Relaxed structures from a DFT study of these cases, among others:
- the reaction Al(CH3)2* + F* + CH4(g) → Al(CH3)3* + HF(g) at a top Al atom (originally bonded to 5 F) on amorphous AlF3
- the reaction Al(CH3)3* → Al vacancy + Al(CH3)3(g) at a top Al atom (originally bonded to 5 F) on amorphous AlF3
- the reaction Al* + 3 F* → Al vacancy + AlF3(g) at a top Al atom (originally bonded to 5 F) on amorphous AlF3
- the reaction Al* + 3 F* + 3 CH4(g) → Al vacancy + Al(CH3)3(g) + 3 HF(g) at a top Al atom (originally bonded to 5 F) on amorphous AlF3
- gaseous Al(CH3)3
- the reaction Al(CH3)2* + F* + Al(CH3)3(g) → Al(CH3)3* + AlF(CH3)2(g) at a top Al atom (originally bonded to 5 F) on amorphous AlF3
- the reaction Al* + 3 F* + 2 Al(CH3)3(g) → Al vacancy + 3 AlF(CH3)2(g) at a top Al atom (originally bonded to 5 F) on amorphous AlF3
- a top Al atom (originally bonded to 5 F) carrying 2 CH3 (the surface has 2 F fewer) on amorphous AlF3

They can include metastable forms and reference structures, such as a clean host or a free molecule. Learned potentials proposed many of the starting structures, and made any amorphous part.

A slab (Al26C3F75H9), relaxed in r2SCAN+rVV10 with the first 46 atoms held:
113
Lattice="11.8 0 0 0 11.8 0 0 0 30" pbc="T T F"
F 4.232 4.825 6
F 7.532 1.779 6.13
F 10.342 5.325 6.443
F 2.016 9.974 6.829
F 7.903 9.888 6.899
Al 4.697 4.267 7.444
F 6.122 3.341 7.53
Al 11.364 5.458 7.707
F 3.71 11.646 7.723
Al 7.35 1.844 7.753
F 1.009 4.67 7.779
F 11.747 7.155 7.963
F 8.115 0.281 8.149
F 3.412 3.431 8.271
Al 2.283 10.611 8.316
F 5.844 1.202 8.478
F 8.47 3.032 8.482
Al 7.776 10.323 8.475
F 5.192 5.487 8.572
F 8.336 5.902 8.649
F 10.634 9.55 8.709
F 6.002 10.549 8.81
F 1.229 0.101 8.916
F 10.462 4.67 9.047
F 7.917 8.578 9.028
F 1.334 9.37 9.172
Al 4.735 11.797 9.189
F 10.519 0.716 9.45
Al 11.653 8.364 9.37
F 3.644 1.397 9.634
Al 8.75 4.389 9.651
F 3.485 10.546 9.693
F 10.215 7.314 9.765
F 1.349 2.265 10.023
F 6.98 4.283 10.031
F 1.316 7.132 9.981
Al 8.42 7.184 9.966
Al 3.026 3.008 10.056
Al 0.193 0.911 10.197
F 8.186 10.702 10.195
F 4.612 3.821 10.345
F 2.213 4.594 10.252
F 6.625 6.798 10.317
F 7.722 1.379 10.414
Al 5.566 5.362 10.387
F 4.015 6.357 10.532
F 5.331 0.221 10.863
F 9.343 3.321 10.943
F 8.824 5.687 10.91
Al 2.293 6.216 11.12
F 11.499 8.966 11.103
F 0.564 11.386 11.315
Al 8.45 0.193 11.357
F 11.233 1.866 11.521
F 8.62 8.188 11.465
F 3.243 2.499 11.798
F 9.937 11.038 11.78
F 0.735 5.867 11.928
F 5.252 9.814 12.02
F 5.847 5.104 12.192
F 2.481 7.552 12.305
F 3.079 5.131 12.433
Al 11.427 10.186 12.395
F 7.106 11.584 12.47
F 3.447 11.724 12.54
F 9.038 1.295 12.586
Al 10.023 2.785 12.583
F 11.126 4.186 12.632
F 5.264 7.384 12.649
Al 5.292 11.529 12.575
F 10.18 6.682 12.838
F 1.379 1.717 13.041
F 7.63 6.598 13.04
F 1.134 9.492 13.057
Al 8.868 7.911 13.237
Al 3.163 1.554 13.322
F 10.189 9.178 13.32
F 4.993 1.347 13.412
H 8.819 4.77 13.403
Al 11.593 5.703 13.424
F 7.342 9.008 13.432
Al 5.475 8.922 13.576
H 7.671 3.442 13.714
Al 6.042 6.145 13.711
C 8.715 3.741 13.767
F 11.624 11.396 13.771
F 3.719 8.935 13.932
F 10.988 2.081 14.025
F 0.511 7.206 14.014
Al 2.047 8.222 14.01
Al 2.969 4.939 14.125
F 1.223 4.746 14.234
F 5.484 10.648 14.172
F 3.214 3.177 14.26
F 4.704 5.172 14.42
Al 0.546 1.031 14.49
F 2.811 6.599 14.668
F 2.433 0.743 14.753
H 9.112 3.509 14.762
F 5.819 7.648 14.833
F 10.63 5.372 14.891
F 7.027 5.453 15.041
H 8.752 8.692 15.218
Al 8.842 5.502 15.367
C 9.012 7.633 15.359
F 1.723 8.876 15.51
H 10.013 7.684 15.794
F 0.293 1.121 16.113
H 8.298 7.459 16.179
C 8.936 4.891 17.198
H 9.109 3.813 17.272
H 8.016 5.104 17.749
H 9.76 5.37 17.734

A slab (Al26C3F75H9), relaxed in r2SCAN+rVV10 with the first 46 atoms held:
113
Lattice="11.8 0 0 0 11.8 0 0 0 30" pbc="T T F"
F 4.232 4.825 6
F 7.532 1.779 6.13
F 10.342 5.325 6.443
F 2.016 9.974 6.829
F 7.903 9.888 6.899
Al 4.697 4.267 7.444
F 6.122 3.341 7.53
Al 11.364 5.458 7.707
F 3.71 11.646 7.723
Al 7.35 1.844 7.753
F 1.009 4.67 7.779
F 11.747 7.155 7.963
F 8.115 0.281 8.149
F 3.412 3.431 8.271
Al 2.283 10.611 8.316
F 5.844 1.202 8.478
F 8.47 3.032 8.482
Al 7.776 10.323 8.475
F 5.192 5.487 8.572
F 8.336 5.902 8.649
F 10.634 9.55 8.709
F 6.002 10.549 8.81
F 1.229 0.101 8.916
F 10.462 4.67 9.047
F 7.917 8.578 9.028
F 1.334 9.37 9.172
Al 4.735 11.797 9.189
F 10.519 0.716 9.45
Al 11.653 8.364 9.37
F 3.644 1.397 9.634
Al 8.75 4.389 9.651
F 3.485 10.546 9.693
F 10.215 7.314 9.765
F 1.349 2.265 10.023
F 6.98 4.283 10.031
F 1.316 7.132 9.981
Al 8.42 7.184 9.966
Al 3.026 3.008 10.056
Al 0.193 0.911 10.197
F 8.186 10.702 10.195
F 4.612 3.821 10.345
F 2.213 4.594 10.252
F 6.625 6.798 10.317
F 7.722 1.379 10.414
Al 5.566 5.362 10.387
F 4.015 6.357 10.532
F 5.333 0.222 10.862
F 9.342 3.324 10.949
F 8.824 5.688 10.91
Al 2.292 6.215 11.12
F 11.499 8.964 11.102
F 0.565 11.385 11.313
Al 8.452 0.193 11.357
F 11.233 1.866 11.524
F 8.621 8.189 11.464
F 3.243 2.501 11.798
F 9.938 11.038 11.777
F 0.733 5.867 11.93
F 5.253 9.815 12.018
F 5.848 5.104 12.192
F 2.48 7.551 12.306
F 3.078 5.131 12.434
Al 11.428 10.185 12.391
F 7.108 11.585 12.469
F 3.45 11.725 12.538
F 9.039 1.294 12.588
Al 10.025 2.784 12.59
F 11.125 4.186 12.64
F 5.265 7.386 12.646
Al 5.294 11.53 12.573
F 10.178 6.681 12.844
F 1.381 1.71 13.038
F 7.631 6.598 13.039
F 1.134 9.491 13.055
Al 8.867 7.914 13.234
Al 3.167 1.555 13.32
F 10.191 9.178 13.316
F 4.996 1.348 13.41
H 8.816 4.767 13.412
Al 11.592 5.704 13.429
F 7.342 9.009 13.429
Al 5.474 8.923 13.573
H 7.673 3.438 13.73
Al 6.041 6.146 13.709
C 8.717 3.739 13.777
F 11.621 11.393 13.766
F 3.719 8.937 13.929
F 10.995 2.081 14.032
F 0.51 7.207 14.017
Al 2.047 8.224 14.01
Al 2.969 4.94 14.125
F 1.223 4.746 14.236
F 5.485 10.649 14.17
F 3.214 3.178 14.259
F 4.704 5.174 14.42
Al 0.551 1.021 14.486
F 2.81 6.6 14.669
F 2.441 0.744 14.75
H 9.116 3.514 14.774
F 5.817 7.65 14.83
F 10.628 5.376 14.899
F 7.026 5.456 15.039
H 8.772 8.708 15.202
Al 8.84 5.516 15.37
C 9.004 7.645 15.359
F 1.724 8.881 15.508
H 10 7.685 15.809
F 0.3 1.08 16.11
H 8.275 7.491 16.169
C 8.909 4.939 17.213
H 8.998 3.854 17.313
H 9.769 5.369 17.734
H 8.012 5.233 17.765

A slab (Al26C3F75H9), relaxed in r2SCAN+rVV10 with the first 46 atoms held:
113
Lattice="11.8 0 0 0 11.8 0 0 0 30" pbc="T T F"
F 4.232 4.825 6
F 7.532 1.779 6.13
F 10.342 5.325 6.443
F 2.016 9.974 6.829
F 7.903 9.888 6.899
Al 4.697 4.267 7.444
F 6.122 3.341 7.53
Al 11.364 5.458 7.707
F 3.71 11.646 7.723
Al 7.35 1.844 7.753
F 1.009 4.67 7.779
F 11.747 7.155 7.963
F 8.115 0.281 8.149
F 3.412 3.431 8.271
Al 2.283 10.611 8.316
F 5.844 1.202 8.478
F 8.47 3.032 8.482
Al 7.776 10.323 8.475
F 5.192 5.487 8.572
F 8.336 5.902 8.649
F 10.634 9.55 8.709
F 6.002 10.549 8.81
F 1.229 0.101 8.916
F 10.462 4.67 9.047
F 7.917 8.578 9.028
F 1.334 9.37 9.172
Al 4.735 11.797 9.189
F 10.519 0.716 9.45
Al 11.653 8.364 9.37
F 3.644 1.397 9.634
Al 8.75 4.389 9.651
F 3.485 10.546 9.693
F 10.215 7.314 9.765
F 1.349 2.265 10.023
F 6.98 4.283 10.031
F 1.316 7.132 9.981
Al 8.42 7.184 9.966
Al 3.026 3.008 10.056
Al 0.193 0.911 10.197
F 8.186 10.702 10.195
F 4.612 3.821 10.345
F 2.213 4.594 10.252
F 6.625 6.798 10.317
F 7.722 1.379 10.414
Al 5.566 5.362 10.387
F 4.015 6.357 10.532
F 5.33 0.221 10.864
F 9.342 3.321 10.943
F 8.824 5.687 10.91
Al 2.293 6.216 11.12
F 11.499 8.966 11.103
F 0.564 11.387 11.315
Al 8.45 0.192 11.357
F 11.234 1.867 11.52
F 8.62 8.187 11.465
F 3.243 2.498 11.799
F 9.937 11.038 11.78
F 0.735 5.868 11.928
F 5.252 9.814 12.02
F 5.847 5.103 12.192
F 2.481 7.553 12.305
F 3.079 5.132 12.433
Al 11.427 10.186 12.396
F 7.107 11.584 12.47
F 3.448 11.723 12.543
F 9.038 1.296 12.585
Al 10.024 2.785 12.581
F 11.125 4.187 12.631
F 5.265 7.384 12.648
Al 5.292 11.529 12.576
F 10.18 6.682 12.838
F 1.379 1.716 13.041
F 7.63 6.597 13.039
F 1.134 9.492 13.058
Al 8.868 7.911 13.237
Al 3.163 1.555 13.323
F 10.189 9.178 13.32
F 4.993 1.346 13.414
H 8.821 4.768 13.397
Al 11.593 5.705 13.424
F 7.343 9.007 13.431
Al 5.476 8.921 13.575
H 7.674 3.441 13.725
Al 6.042 6.144 13.71
C 8.717 3.743 13.767
F 11.624 11.397 13.771
F 3.72 8.936 13.931
F 10.988 2.083 14.023
F 0.512 7.207 14.014
Al 2.048 8.223 14.01
Al 2.969 4.939 14.124
F 1.223 4.746 14.235
F 5.485 10.647 14.172
F 3.214 3.177 14.26
F 4.704 5.172 14.42
Al 0.546 1.032 14.491
F 2.811 6.599 14.668
F 2.432 0.745 14.755
H 9.13 3.511 14.756
F 5.82 7.647 14.832
F 10.631 5.372 14.89
F 7.027 5.451 15.041
H 8.755 8.693 15.228
Al 8.842 5.497 15.364
C 9.007 7.631 15.361
F 1.727 8.877 15.51
H 10.006 7.674 15.803
F 0.288 1.127 16.113
H 8.287 7.452 16.175
C 8.947 4.884 17.194
H 9.177 3.817 17.261
H 8.016 5.044 17.743
H 9.743 5.404 17.734

A slab (Al26C3F75H9), relaxed in r2SCAN+rVV10 with the first 46 atoms held:
113
Lattice="11.8 0 0 0 11.8 0 0 0 30" pbc="T T F"
F 4.232 4.825 6
F 7.532 1.779 6.13
F 10.342 5.325 6.443
F 2.016 9.974 6.829
F 7.903 9.888 6.899
Al 4.697 4.267 7.444
F 6.122 3.341 7.53
Al 11.364 5.458 7.707
F 3.71 11.646 7.723
Al 7.35 1.844 7.753
F 1.009 4.67 7.779
F 11.747 7.155 7.963
F 8.115 0.281 8.149
F 3.412 3.431 8.271
Al 2.283 10.611 8.316
F 5.844 1.202 8.478
F 8.47 3.032 8.482
Al 7.776 10.323 8.475
F 5.192 5.487 8.572
F 8.336 5.902 8.649
F 10.634 9.55 8.709
F 6.002 10.549 8.81
F 1.229 0.101 8.916
F 10.462 4.67 9.047
F 7.917 8.578 9.028
F 1.334 9.37 9.172
Al 4.735 11.797 9.189
F 10.519 0.716 9.45
Al 11.653 8.364 9.37
F 3.644 1.397 9.634
Al 8.75 4.389 9.651
F 3.485 10.546 9.693
F 10.215 7.314 9.765
F 1.349 2.265 10.023
F 6.98 4.283 10.031
F 1.316 7.132 9.981
Al 8.42 7.184 9.966
Al 3.026 3.008 10.056
Al 0.193 0.911 10.197
F 8.186 10.702 10.195
F 4.612 3.821 10.345
F 2.213 4.594 10.252
F 6.625 6.798 10.317
F 7.722 1.379 10.414
Al 5.566 5.362 10.387
F 4.015 6.357 10.532
F 5.314 0.179 10.883
F 8.84 5.683 10.908
F 9.337 3.318 10.968
F 11.471 9.044 11.094
Al 2.245 6.188 11.158
F 0.566 11.441 11.349
Al 8.383 0.202 11.396
F 8.613 8.233 11.424
F 11.298 1.927 11.488
F 3.234 2.478 11.793
F 9.935 11.247 11.842
F 0.65 5.741 12.003
F 5.244 9.758 12.044
F 5.876 5.064 12.145
F 2.438 7.542 12.301
F 3.058 5.123 12.434
Al 11.442 10.23 12.421
Al 10.125 2.719 12.462
F 7.086 11.587 12.506
F 8.876 1.526 12.618
Al 5.244 11.46 12.607
F 3.401 11.715 12.551
F 5.344 7.305 12.68
F 10.603 4.309 12.864
F 10.189 6.833 12.89
F 1.159 9.551 13.047
F 1.353 1.83 13.083
F 7.725 6.641 13.103
Al 8.854 8.005 13.19
Al 3.168 1.567 13.336
F 10.154 9.313 13.281
F 4.974 1.292 13.432
F 7.363 9.062 13.411
Al 11.49 5.768 13.602
Al 5.529 8.817 13.605
Al 6.177 5.982 13.726
F 11.64 11.461 13.804
F 10.886 2.107 13.957
F 0.524 7.301 13.97
Al 2.064 8.234 14.013
F 3.767 8.835 13.953
Al 2.961 4.945 14.135
F 1.218 4.683 14.213
F 5.468 10.583 14.188
F 3.242 3.166 14.26
F 4.659 5.225 14.421
Al 0.548 1.105 14.504
F 7.076 4.883 14.633
F 2.382 0.734 14.741
F 2.727 6.591 14.701
F 5.963 7.546 14.849
F 8.974 7.879 14.981
H 9.534 5.564 15.25
C 10.624 5.532 15.394
F 1.749 8.955 15.488
H 10.834 4.62 15.953
H 11.081 6.357 15.97
F 0.271 1.396 16.093
Al 9.393 7.226 16.6
H 11.49 8.724 16.693
H 7.47 5.555 16.885
C 10.679 8.446 17.372
C 7.889 6.38 17.464
H 7.086 7.106 17.627
H 10.183 9.374 17.679
H 11.144 8.034 18.273
H 8.175 5.996 18.447

A slab (Al26C3F75H9), relaxed in r2SCAN+rVV10 with the first 46 atoms held:
113
Lattice="11.8 0 0 0 11.8 0 0 0 30" pbc="T T F"
F 4.232 4.825 6
F 7.532 1.779 6.13
F 10.342 5.325 6.443
F 2.016 9.974 6.829
F 7.903 9.888 6.899
Al 4.697 4.267 7.444
F 6.122 3.341 7.53
Al 11.364 5.458 7.707
F 3.71 11.646 7.723
Al 7.35 1.844 7.753
F 1.009 4.67 7.779
F 11.747 7.155 7.963
F 8.115 0.281 8.149
F 3.412 3.431 8.271
Al 2.283 10.611 8.316
F 5.844 1.202 8.478
F 8.47 3.032 8.482
Al 7.776 10.323 8.475
F 5.192 5.487 8.572
F 8.336 5.902 8.649
F 10.634 9.55 8.709
F 6.002 10.549 8.81
F 1.229 0.101 8.916
F 10.462 4.67 9.047
F 7.917 8.578 9.028
F 1.334 9.37 9.172
Al 4.735 11.797 9.189
F 10.519 0.716 9.45
Al 11.653 8.364 9.37
F 3.644 1.397 9.634
Al 8.75 4.389 9.651
F 3.485 10.546 9.693
F 10.215 7.314 9.765
F 1.349 2.265 10.023
F 6.98 4.283 10.031
F 1.316 7.132 9.981
Al 8.42 7.184 9.966
Al 3.026 3.008 10.056
Al 0.193 0.911 10.197
F 8.186 10.702 10.195
F 4.612 3.821 10.345
F 2.213 4.594 10.252
F 6.625 6.798 10.317
F 7.722 1.379 10.414
Al 5.566 5.362 10.387
F 4.015 6.357 10.532
F 5.351 0.27 10.853
F 8.827 5.67 10.912
F 9.353 3.329 10.98
F 11.45 9.046 11.076
Al 2.255 6.171 11.197
F 0.557 11.437 11.337
Al 8.396 0.211 11.388
F 11.303 1.935 11.48
F 8.518 8.06 11.564
F 3.205 2.49 11.761
F 9.935 11.266 11.83
F 0.59 5.758 11.913
F 5.263 9.911 11.984
F 5.829 5.153 12.146
F 2.384 7.602 12.234
Al 11.416 10.231 12.403
Al 10.15 2.713 12.473
F 5.284 7.525 12.484
F 7.106 11.626 12.51
F 3.424 11.785 12.532
F 8.88 1.546 12.62
F 3.025 5.203 12.594
Al 5.261 11.599 12.573
F 10.575 4.308 12.933
F 10.125 6.731 12.965
F 1.121 9.553 13.016
F 1.332 1.809 13.074
F 10.136 9.299 13.23
Al 3.15 1.621 13.326
F 5 1.391 13.384
Al 8.833 7.954 13.385
F 7.27 9.008 13.434
Al 11.549 5.764 13.505
Al 5.849 6.266 13.548
F 7.571 6.409 13.494
Al 5.441 9.008 13.538
F 3.69 9.044 13.8
F 11.622 11.456 13.783
F 10.893 2.101 13.966
F 0.503 7.283 13.978
Al 2.052 8.27 13.963
F 1.114 4.756 14.129
F 3.266 3.166 14.156
F 5.457 10.711 14.163
F 4.853 5.197 14.436
Al 0.557 1.074 14.514
Al 2.924 4.951 14.462
F 2.869 6.755 14.542
F 2.385 0.749 14.737
F 5.677 7.647 14.748
F 10.765 5.53 15.119
C 9.106 7.879 15.368
F 1.722 9.004 15.43
H 10.194 7.958 15.51
H 8.646 6.938 15.705
H 8.658 8.675 15.964
F 0.204 1.26 16.102
F 2.83 4.718 16.105
H 8.27 4.617 16.659
Al 10.306 6.194 16.714
H 0.496 7.799 16.967
C 8.944 5.013 17.424
C 0.001 7.039 17.576
H 0.756 6.277 17.804
H 9.414 4.15 17.906
H 8.322 5.495 18.182
H 11.517 7.503 18.524

A slab (Al26C3F75H9), relaxed in r2SCAN+rVV10 with the first 46 atoms held:
113
Lattice="11.8 0 0 0 11.8 0 0 0 30" pbc="T T F"
F 4.232 4.825 6
F 7.532 1.779 6.13
F 10.342 5.325 6.443
F 2.016 9.974 6.829
F 7.903 9.888 6.899
Al 4.697 4.267 7.444
F 6.122 3.341 7.53
Al 11.364 5.458 7.707
F 3.71 11.646 7.723
Al 7.35 1.844 7.753
F 1.009 4.67 7.779
F 11.747 7.155 7.963
F 8.115 0.281 8.149
F 3.412 3.431 8.271
Al 2.283 10.611 8.316
F 5.844 1.202 8.478
F 8.47 3.032 8.482
Al 7.776 10.323 8.475
F 5.192 5.487 8.572
F 8.336 5.902 8.649
F 10.634 9.55 8.709
F 6.002 10.549 8.81
F 1.229 0.101 8.916
F 10.462 4.67 9.047
F 7.917 8.578 9.028
F 1.334 9.37 9.172
Al 4.735 11.797 9.189
F 10.519 0.716 9.45
Al 11.653 8.364 9.37
F 3.644 1.397 9.634
Al 8.75 4.389 9.651
F 3.485 10.546 9.693
F 10.215 7.314 9.765
F 1.349 2.265 10.023
F 6.98 4.283 10.031
F 1.316 7.132 9.981
Al 8.42 7.184 9.966
Al 3.026 3.008 10.056
Al 0.193 0.911 10.197
F 8.186 10.702 10.195
F 4.612 3.821 10.345
F 2.213 4.594 10.252
F 6.625 6.798 10.317
F 7.722 1.379 10.414
Al 5.566 5.362 10.387
F 4.015 6.357 10.532
F 5.352 0.27 10.853
F 8.827 5.67 10.913
F 9.354 3.329 10.982
F 11.452 9.045 11.074
Al 2.253 6.171 11.197
F 0.56 11.436 11.335
Al 8.397 0.211 11.387
F 11.303 1.934 11.482
F 8.516 8.061 11.562
F 3.206 2.491 11.761
F 9.937 11.269 11.825
F 0.588 5.757 11.916
F 5.261 9.911 11.983
F 5.83 5.154 12.147
F 2.382 7.601 12.236
Al 11.417 10.232 12.399
Al 10.151 2.712 12.476
F 5.282 7.525 12.485
F 7.107 11.626 12.509
F 3.425 11.786 12.53
F 8.882 1.545 12.622
F 3.021 5.202 12.596
Al 5.261 11.6 12.572
F 10.571 4.308 12.938
F 10.123 6.733 12.964
F 1.12 9.553 13.017
F 1.334 1.803 13.071
F 10.135 9.303 13.221
Al 3.152 1.621 13.325
F 5.001 1.392 13.383
Al 8.832 7.96 13.381
F 7.266 9.01 13.43
Al 11.543 5.765 13.509
Al 5.85 6.266 13.55
F 7.572 6.413 13.499
Al 5.439 9.008 13.537
F 3.687 9.044 13.801
F 11.619 11.454 13.777
F 10.899 2.102 13.969
F 0.5 7.283 13.982
Al 2.05 8.27 13.964
F 1.108 4.759 14.137
F 3.263 3.167 14.155
F 5.456 10.711 14.161
F 4.852 5.198 14.436
Al 0.561 1.067 14.511
Al 2.921 4.951 14.464
F 2.867 6.754 14.544
F 2.39 0.748 14.735
F 5.676 7.65 14.748
F 10.747 5.535 15.122
C 9.111 7.912 15.361
F 1.72 9.002 15.432
H 10.201 7.966 15.5
H 8.625 6.997 15.73
H 8.692 8.737 15.939
F 0.209 1.225 16.101
F 2.831 4.716 16.106
H 8.176 4.725 16.65
Al 10.278 6.216 16.71
H 0.511 7.762 16.967
C 8.861 5.098 17.417
C 11.788 7.025 17.581
H 0.717 6.244 17.827
H 9.277 4.221 17.922
H 8.255 5.627 18.157
H 11.509 7.511 18.519
